Crystal record: NaLiCa2AsP (Pmm2)

NaLiCa2AsP was derived from NaCaP (F-43m; itself a constructed crystal) by replacing 50% of the P by As in an ordered pattern, then making a 1 + 1 superlattice of Na and Li (100) planes ({110} on the underlying cubic axes).

Method
We optimised the atoms and lattice with plane-wave r2SCAN in our DFT code, keeping the symmetry. We then ran the hybrid HSE06 (our DFT code) on the result. For comparison we relaxed it with PBEsol (our DFT code) and the machine-learned potential PET-OMat-S.

Computing times, on virtual CPUs of a shared AMD EPYC server
Method | k-points | One run
r2SCAN (our DFT code) | 6×6×4 | 51 s on 1 CPU
PBEsol (our DFT code) | 6×6×4 | 32 s on 1 CPU
MN15-L (VASP) | 6×6×4 | not given
r2SCAN+D3(BJ) (our DFT code) | 6×6×4 | 31 s on 1 CPU
B3PW91 (VASP) | 3×3×2 | not given
HSE06 (our DFT code) | 3×3×2 | 32 s on 1 CPU
PET-OMat-S | n/a | under 1 s on 1 CPU
One run is the wall time to compute the 6-atom cell from scratch, at fixed geometry with those k-points, plus any analysis of its bands, orbitals and charges, which differs between methods.

The formation energy's elemental references include orthorhombic P.

Properties
Property | r2SCAN | HSE06 | PBEsol | PET-OMat-S
Band gap (eV) | 2.04 | 2.37 | 1.63 | n/a
Formation energy (eV/atom) | −1.067 | n/a | −0.890 | −0.895
Volume per atom (Å³) | 25.16 | n/a | 24.57 | 25.40
Mean static permittivity | 10.3 | n/a | 11.0 | n/a
Bulk modulus (GPa) | n/a | n/a | 39 | 35
Mean electronic permittivity | 5.64 | n/a | 6.40 | n/a
Shear modulus (GPa) | n/a | n/a | 20 | 18

In r2SCAN the gap is indirect; the valence edge is mainly As p.

Stability
At 0 K, r2SCAN finds no imaginary vibration at the zone centre.

Structure
The crystal is orthorhombic (Pmm2). Its primitive cell in extended XYZ format, in Å:
6
Lattice="-4.7248 0 0 0 0 -4.7623 0 -6.7089 0" pbc="T T T"
Li 0 -0.026 0
Na -2.362 -3.342 -2.381
As -2.362 -1.612 0
P 0 -5.076 -2.381
Ca 0 -3.41 0
Ca -2.362 -6.659 -2.381